Relaxed structures: Fdd2 Y3Ge5(011) on P63/mmc Hf(10-11)

2 cells of Y3Ge5(011) on 7 of Hf(10-11), with [100] along [10-1-2]; the film is strained by +0.9% and −0.3% in the plane and −0.1% along its normal. The learned potential PET-MAD placed the film on the substrate, for up to three pairs of terminations. DFT then relaxed up to 6 Å on each side of the interface, with the rest of the substrate held and the rest of the film rigid, and the same atoms of each slab alone.

The interface (60 Ge, 70 Hf and 36 Y atoms), relaxed in r2SCAN+rVV10:
166
Lattice="0 11.4574 0 -11.1395 -5.7287 0 0 0 40.32" pbc="T T F"
Hf -9.547 1.159 6.912
Hf -6.365 1.159 6.912
Hf -3.182 1.159 6.912
Hf 0.001 1.159 6.912
Hf -7.956 6.888 6.912
Hf -4.773 6.888 6.912
Hf -1.591 6.888 6.912
Hf -7.961 -1.422 7.28
Hf -4.778 -1.422 7.28
Hf -9.552 4.307 7.28
Hf -6.37 4.307 7.28
Hf -3.187 4.307 7.28
Hf -0.004 4.307 7.28
Hf -1.595 10.035 7.28
Hf -9.546 -3.3 9.164
Hf -11.137 2.428 9.164
Hf -7.954 2.428 9.164
Hf -4.772 2.428 9.164
Hf -1.589 2.428 9.164
Hf -6.363 8.157 9.164
Hf -3.18 8.157 9.164
Hf -9.551 -0.206 9.637
Hf -6.368 -0.206 9.637
Hf -3.186 -0.206 9.637
Hf -7.96 5.523 9.637
Hf -4.777 5.523 9.637
Hf -1.594 5.523 9.637
Hf -0.003 11.252 9.637
Hf -7.957 -1.994 11.651
Hf -4.774 -1.994 11.651
Hf -9.548 3.735 11.651
Hf -6.366 3.735 11.651
Hf -3.183 3.735 11.651
Hf 0 3.735 11.651
Hf -1.591 9.464 11.651
Hf -9.548 -4.637 12.054
Hf -7.957 1.092 12.054
Hf -4.774 1.092 12.054
Hf -1.591 1.092 12.054
Hf -6.366 6.82 12.054
Hf -3.183 6.82 12.054
Hf 0 6.82 12.054
Hf -3.207 -0.638 14.041
Hf -7.92 5.044 13.973
Hf -1.629 5.088 14.024
Hf -6.301 -0.645 14.125
Hf -0.035 10.753 14.144
Hf -9.593 -0.662 14.156
Hf -4.77 4.969 14.237
Hf -7.955 -3.245 14.387
Hf -9.527 2.406 14.428
Hf -0.03 2.432 14.435
Hf -1.643 8.154 14.407
Hf -6.363 2.379 14.463
Hf -3.189 2.406 14.478
Hf -4.801 8.11 14.451
Hf -9.417 6.316 16.323
Hf -6.442 6.274 16.54
Hf -8.035 0.478 16.6
Hf -1.444 0.733 16.556
Hf -7.932 3.637 16.601
Hf -1.724 3.82 16.647
Hf -3.32 6.417 16.622
Hf -0.084 6.476 16.581
Hf -3.067 9.542 16.664
Hf -6.406 -2.134 16.759
Hf -9.644 -2.091 16.933
Hf -4.838 0.62 17.037
Hf -11.003 3.918 17.142
Hf -4.874 3.845 17.399
Ge -1.714 7.967 18.328
Ge -8.16 -3.815 18.497
Ge -2.903 2.209 18.512
Ge -9.341 2.157 18.581
Ge -6.698 1.964 18.677
Ge -10.629 -5.303 18.754
Ge -4.713 -1.477 18.783
Ge -10.047 -0.25 18.888
Ge -4.879 5.832 19.172
Y -7.937 4.6 19.561
Y -1.956 5.359 19.645
Y -7.417 -1.196 19.742
Y -2.182 -0.405 19.706
Ge -1.278 2.575 20.421
Ge -6.787 7.102 20.48
Ge -1.234 8.43 20.655
Y -4.455 2.697 21.065
Y -4.205 8.373 21.236
Y -9.779 -4.301 21.371
Y -9.821 1.402 21.376
Ge -3.876 -0.103 22.131
Ge -3.819 5.504 22.08
Ge -9.173 -1.501 22.169
Ge -7.188 2.797 22.216
Ge -9.261 4.191 22.202
Ge -1.643 1.137 22.412
Ge -1.632 6.78 22.415
Ge -7.006 -2.851 22.508
Y -1.053 4.056 23.084
Y -6.646 5.611 23.114
Y -1.046 9.838 23.118
Y -6.638 -0.014 23.196
Ge -4.368 -1.906 24.048
Ge -9.933 0.216 24.049
Ge -4.368 3.823 24.048
Ge -9.933 5.945 24.049
Y -3.237 1.239 24.945
Y -3.237 6.968 24.945
Y -8.808 -2.921 24.952
Y -8.808 2.808 24.952
Ge -6.113 1.681 25.417
Ge -0.555 2.417 25.435
Ge -6.113 7.41 25.417
Ge -0.555 8.146 25.435
Ge -8.05 -0.122 25.735
Ge -2.505 4.182 25.733
Ge -8.05 5.607 25.735
Ge -2.505 9.911 25.733
Y -5.507 -1.476 26.727
Y -11.089 -0.195 26.72
Y -5.507 4.253 26.727
Y -11.089 5.533 26.72
Ge -10.473 -2.98 27.622
Ge -4.888 1.311 27.619
Ge -10.473 2.748 27.622
Ge -4.888 7.04 27.619
Ge -8.366 -1.552 27.813
Ge -2.793 -0.129 27.822
Ge -8.366 4.177 27.813
Ge -2.793 5.6 27.822
Y -7.858 1.318 28.43
Y -2.287 2.74 28.434
Y -7.858 7.047 28.43
Y -2.287 8.468 28.434
Ge -5.709 -2.612 29.431
Ge -0.143 0.933 29.432
Ge -5.709 3.117 29.431
Ge -0.143 6.662 29.432
Y -10.083 -1.617 30.276
Y -4.518 -0.055 30.279
Y -10.083 4.111 30.276
Y -4.518 5.674 30.279
Ge -7.374 -0.393 30.879
Ge -1.8 4.457 30.873
Ge -7.374 5.336 30.879
Ge -1.8 10.185 30.873
Ge -9.339 -4.355 31.044
Ge -9.339 1.374 31.044
Ge -3.766 2.684 31.045
Ge -3.766 8.413 31.045
Y -6.784 -3.061 32.133
Y -1.22 1.387 32.13
Y -6.784 2.668 32.133
Y -1.22 7.116 32.13
Ge -6.18 -0.192 33.163
Ge -0.61 4.249 33.158
Ge -6.18 5.536 33.163
Ge -0.61 9.977 33.158
Ge -9.742 -3.098 33.266
Ge -4.174 1.426 33.266
Ge -9.742 2.631 33.266
Ge -4.174 7.155 33.266
Y -3.509 -1.469 33.471
Y -9.08 -0.205 33.472
Y -3.509 4.26 33.471
Y -9.08 5.523 33.472

The strained slab of Fdd2 Y3Ge5(011) alone (60 Ge and 36 Y atoms), relaxed in r2SCAN+rVV10:
96
Lattice="0 11.4574 0 -11.1395 -5.7287 0 0 0 28" pbc="T T F"
Ge -8.525 -4.23 6.534
Ge -8.525 1.5 6.533
Ge -2.962 2.962 6.552
Ge -2.962 8.69 6.552
Y -7.873 -1.334 7.558
Y -2.304 0.052 7.57
Y -7.873 4.394 7.558
Y -2.303 5.78 7.57
Ge -10.713 -1.152 8.216
Ge -5.151 -0.156 8.213
Ge -10.713 4.577 8.216
Ge -5.152 5.572 8.213
Ge -6.893 7.338 8.248
Ge -6.894 1.609 8.251
Ge -1.33 2.833 8.27
Ge -1.331 8.562 8.27
Y -9.927 -4.162 9.292
Y -9.927 1.566 9.292
Y -4.362 2.864 9.293
Y -4.363 8.593 9.293
Ge -9.276 -1.339 10.254
Ge -3.71 0.04 10.251
Ge -9.276 4.39 10.254
Ge -3.71 5.769 10.251
Ge -7.218 -2.821 10.426
Ge -1.639 1.52 10.429
Ge -7.218 2.907 10.427
Ge -1.639 7.248 10.429
Y -6.695 0.048 11.078
Y -1.125 4.388 11.076
Y -6.695 5.777 11.078
Y -1.125 10.117 11.076
Ge -4.472 -1.715 12.041
Ge -10.037 0.408 12.043
Ge -4.472 4.014 12.041
Ge -10.037 6.137 12.043
Y -8.912 -2.729 12.946
Y -3.341 1.431 12.938
Y -8.912 2.999 12.946
Y -3.341 7.159 12.938
Ge -6.218 1.873 13.41
Ge -0.659 2.608 13.428
Ge -6.218 7.601 13.41
Ge -0.659 8.337 13.428
Ge -8.155 0.07 13.729
Ge -2.609 4.374 13.727
Ge -8.155 5.799 13.729
Ge -2.609 10.103 13.727
Y -5.612 -1.284 14.721
Y -0.054 -0.004 14.714
Y -5.612 4.445 14.721
Y -0.054 5.725 14.714
Ge -10.577 -2.789 15.616
Ge -4.992 1.503 15.613
Ge -10.577 2.94 15.616
Ge -4.992 7.232 15.613
Ge -8.47 -1.36 15.807
Ge -2.897 0.062 15.816
Ge -8.47 4.368 15.807
Ge -2.897 5.791 15.816
Y -7.962 1.51 16.424
Y -2.391 2.931 16.428
Y -7.962 7.239 16.424
Y -2.391 8.66 16.428
Ge -5.813 -2.42 17.425
Ge -0.247 1.124 17.425
Ge -5.813 3.308 17.425
Ge -0.247 6.853 17.425
Y -10.188 -1.426 18.27
Y -4.622 0.137 18.273
Y -10.188 4.303 18.27
Y -4.622 5.865 18.273
Ge -7.478 -0.201 18.873
Ge -1.904 4.648 18.867
Ge -7.478 5.528 18.873
Ge -1.904 10.377 18.867
Ge -9.443 -4.163 19.038
Ge -9.443 1.566 19.038
Ge -3.87 2.876 19.039
Ge -3.87 8.605 19.039
Y -6.888 -2.869 20.126
Y -1.324 1.579 20.124
Y -6.888 2.86 20.126
Y -1.324 7.307 20.124
Ge -6.284 -0.001 21.157
Ge -0.714 4.44 21.152
Ge -6.284 5.728 21.157
Ge -0.714 10.169 21.152
Ge -9.846 -2.906 21.26
Ge -4.278 1.617 21.26
Ge -9.846 2.823 21.26
Ge -4.278 7.346 21.26
Y -3.613 -1.278 21.465
Y -9.184 -0.014 21.465
Y -3.613 4.451 21.465
Y -9.184 5.715 21.465

The interface (60 Ge, 70 Hf and 36 Y atoms), relaxed in r2SCAN+rVV10:
166
Lattice="0 11.4574 0 -11.1395 -5.7287 0 0 0 40.32" pbc="T T F"
Hf -9.547 1.159 6.556
Hf -6.365 1.159 6.556
Hf -3.182 1.159 6.556
Hf 0.001 1.159 6.556
Hf -7.956 6.888 6.556
Hf -4.773 6.888 6.556
Hf -1.591 6.888 6.556
Hf -7.961 -1.422 6.923
Hf -4.778 -1.422 6.923
Hf -9.552 4.307 6.923
Hf -6.37 4.307 6.923
Hf -3.187 4.307 6.923
Hf -0.004 4.307 6.923
Hf -1.595 10.035 6.923
Hf -9.546 -3.3 8.807
Hf -11.137 2.428 8.807
Hf -7.954 2.428 8.807
Hf -4.772 2.428 8.807
Hf -1.589 2.428 8.807
Hf -6.363 8.157 8.807
Hf -3.18 8.157 8.807
Hf -9.551 -0.206 9.28
Hf -6.368 -0.206 9.28
Hf -3.186 -0.206 9.28
Hf -7.96 5.523 9.28
Hf -4.777 5.523 9.28
Hf -1.594 5.523 9.28
Hf -0.003 11.252 9.28
Hf -7.957 -1.994 11.294
Hf -4.774 -1.994 11.294
Hf -9.548 3.735 11.294
Hf -6.366 3.735 11.294
Hf -3.183 3.735 11.294
Hf 0 3.735 11.294
Hf -1.591 9.464 11.294
Hf -9.548 -4.637 11.697
Hf -7.957 1.092 11.697
Hf -4.774 1.092 11.697
Hf -1.591 1.092 11.697
Hf -6.366 6.82 11.697
Hf -3.183 6.82 11.697
Hf 0 6.82 11.697
Hf -9.526 -0.726 13.704
Hf -6.408 -0.728 13.666
Hf -3.197 -0.725 13.678
Hf -7.932 5.044 13.722
Hf -1.603 5.029 13.705
Hf -11.094 5.058 13.674
Hf -4.752 5.07 13.688
Hf -11.112 -3.303 14.125
Hf -9.512 2.423 14.078
Hf -6.372 2.4 14.07
Hf -3.194 2.37 14.056
Hf -1.59 8.193 14.108
Hf -7.974 -3.351 14.163
Hf -4.814 8.163 14.211
Hf -4.886 0.454 15.893
Hf -1.555 0.523 15.885
Hf -11.094 0.63 15.896
Hf -7.965 0.552 16.033
Hf -3.061 6.47 16.006
Hf -6.361 6.24 16.135
Hf -9.571 6.284 16.087
Hf -4.741 3.508 16.416
Hf -7.904 3.621 16.581
Hf -0.052 9.411 16.633
Hf -9.712 -2.001 16.698
Hf -6.531 -2.035 16.66
Hf -1.614 3.644 16.738
Hf -3.285 9.561 16.772
Ge -3.229 1.458 17.832
Ge -8.152 -3.894 18.082
Ge -9.354 1.698 18.2
Ge -3.497 5.134 18.193
Y -6.242 1.485 18.725
Ge -6.003 4.425 18.671
Y -0.429 0.629 18.802
Y -0.959 6.371 18.816
Ge -5.218 -1.205 18.989
Y -5.279 7.294 18.985
Ge -0.027 3.503 19.189
Ge -0.039 9.095 19.382
Y -8.331 -1.172 19.942
Y -8.459 4.626 20.108
Y -2.915 3.231 20.241
Y -2.781 9.156 20.436
Ge -7.835 -3.927 20.881
Ge -2.261 0.434 21.129
Ge -7.888 1.802 21.097
Ge -2.659 6.17 21.064
Ge -5.773 3.186 21.219
Ge -0.265 4.85 21.282
Ge -5.739 -2.545 21.392
Ge -0.043 10.575 21.453
Y -10.768 -3.746 22.001
Y -5.237 0.308 21.987
Y -10.796 1.892 22.02
Y -5.34 6.036 22.135
Ge -8.556 0.034 22.883
Ge -8.537 5.821 22.901
Ge -2.941 2.087 22.966
Ge -2.959 7.813 23.02
Y -7.44 -2.552 23.873
Y -7.44 3.176 23.873
Y -1.871 4.745 23.881
Y -1.871 10.474 23.881
Ge -10.317 -2.11 24.345
Ge -10.317 3.618 24.345
Ge -4.758 -1.375 24.363
Ge -4.758 4.354 24.363
Ge -6.708 0.391 24.662
Ge -1.114 1.815 24.664
Ge -6.708 6.12 24.662
Ge -1.114 7.544 24.664
Y -4.153 1.742 25.649
Y -4.153 7.47 25.649
Y -9.711 0.461 25.656
Y -9.711 6.19 25.656
Ge -9.091 -2.48 26.548
Ge -9.091 3.248 26.548
Ge -3.537 -1.043 26.551
Ge -3.537 4.685 26.551
Ge -1.429 0.385 26.742
Ge -1.429 6.114 26.742
Ge -6.996 1.808 26.751
Ge -6.996 7.537 26.751
Y -6.49 -1.052 27.363
Y -0.922 3.255 27.359
Y -6.49 4.677 27.363
Y -0.922 8.984 27.359
Ge -9.85 -0.711 28.342
Ge -4.285 2.895 28.341
Ge -9.85 5.018 28.342
Ge -4.285 8.624 28.341
Y -8.717 -3.805 29.213
Y -3.144 0.274 29.209
Y -8.717 1.924 29.213
Y -3.144 6.002 29.209
Ge -6.022 0.71 29.688
Ge -0.457 1.492 29.689
Ge -6.022 6.439 29.688
Ge -0.457 7.221 29.689
Ge -7.968 -1.006 30.008
Ge -2.399 3.206 30.003
Ge -7.968 4.723 30.008
Ge -2.399 8.935 30.003
Y -5.456 -2.483 31.047
Y -5.456 3.246 31.047
Y -11.025 -1.046 31.052
Y -11.025 4.683 31.052
Ge -10.367 -3.787 31.916
Ge -4.797 0.261 31.913
Ge -10.367 1.942 31.916
Ge -4.797 5.99 31.913
Ge -8.344 -2.304 32.117
Ge -2.774 -1.225 32.115
Ge -8.344 3.425 32.117
Ge -2.774 4.503 32.115
Y -7.704 0.575 32.644
Y -2.137 1.624 32.64
Y -7.704 6.303 32.644
Y -2.137 7.353 32.64
Ge -10.567 -5.265 33.767
Ge -10.567 0.464 33.767
Ge -5.007 1.742 33.758
Ge -5.007 7.47 33.758

The strained slab of Fdd2 Y3Ge5(011) alone (60 Ge and 36 Y atoms), relaxed in r2SCAN+rVV10:
96
Lattice="0 11.4574 0 -11.1395 -5.7287 0 0 0 28" pbc="T T F"
Y -0.581 0.405 6.501
Y -6.144 1.723 6.505
Y -0.58 6.134 6.501
Y -6.144 7.452 6.505
Ge -9.092 -3.964 6.757
Ge -11.125 -2.403 6.809
Ge -5.559 -1.192 6.822
Ge -3.517 0.36 6.752
Ge -9.091 1.765 6.756
Ge -11.125 3.326 6.809
Ge -5.559 4.537 6.822
Ge -3.517 6.089 6.753
Y -8.445 -1.086 7.959
Y -2.872 3.22 7.957
Y -8.445 4.643 7.959
Y -2.872 8.948 7.957
Ge -7.824 -3.908 8.939
Ge -2.248 0.324 8.948
Ge -7.824 1.821 8.938
Ge -2.248 6.052 8.949
Ge -5.671 -2.485 9.09
Ge -5.671 3.244 9.09
Ge -0.116 4.612 9.075
Ge -0.116 10.341 9.075
Y -10.758 -3.939 9.71
Y -5.19 0.349 9.707
Y -10.758 1.789 9.71
Y -5.19 6.078 9.707
Ge -8.547 0.007 10.691
Ge -2.98 2.123 10.696
Ge -8.548 5.735 10.691
Ge -2.98 7.851 10.696
Y -7.417 -2.587 11.584
Y -7.417 3.141 11.584
Y -1.848 4.71 11.592
Y -1.848 10.439 11.592
Ge -10.294 -2.145 12.056
Ge -4.735 -1.41 12.074
Ge -10.294 3.583 12.056
Ge -4.735 4.319 12.074
Ge -6.685 0.356 12.373
Ge -1.091 1.781 12.374
Ge -6.685 6.085 12.373
Ge -1.091 7.509 12.374
Y -9.688 0.427 13.367
Y -4.13 1.707 13.36
Y -9.688 6.155 13.367
Y -4.13 7.436 13.36
Ge -9.068 -2.515 14.258
Ge -3.514 -1.078 14.261
Ge -9.068 3.213 14.258
Ge -3.514 4.651 14.261
Ge -1.406 0.35 14.452
Ge -6.973 1.773 14.461
Ge -1.406 6.079 14.452
Ge -6.973 7.502 14.461
Y -6.467 -1.087 15.074
Y -0.899 3.221 15.069
Y -6.467 4.642 15.074
Y -0.899 8.949 15.069
Ge -9.827 -0.746 16.053
Ge -4.262 2.86 16.052
Ge -9.827 4.983 16.053
Ge -4.262 8.589 16.052
Y -8.694 -3.84 16.923
Y -3.121 0.239 16.92
Y -8.694 1.889 16.923
Y -3.121 5.967 16.92
Ge -5.999 0.675 17.398
Ge -0.434 1.457 17.399
Ge -5.999 6.404 17.398
Ge -0.434 7.186 17.399
Ge -7.945 -1.04 17.718
Ge -2.376 3.171 17.714
Ge -7.945 4.688 17.718
Ge -2.376 8.9 17.714
Y -5.433 -2.518 18.758
Y -11.002 -1.081 18.763
Y -5.433 3.211 18.758
Y -11.002 4.648 18.763
Ge -10.344 -3.822 19.627
Ge -4.774 0.226 19.624
Ge -10.344 1.907 19.627
Ge -4.774 5.955 19.624
Ge -8.321 -2.339 19.827
Ge -2.751 -1.26 19.826
Ge -8.321 3.39 19.827
Ge -2.751 4.469 19.826
Y -7.681 0.54 20.354
Y -2.114 1.59 20.35
Y -7.681 6.269 20.354
Y -2.114 7.318 20.35
Ge -10.544 -5.3 21.478
Ge -10.544 0.429 21.478
Ge -4.984 1.707 21.468
Ge -4.984 7.435 21.468
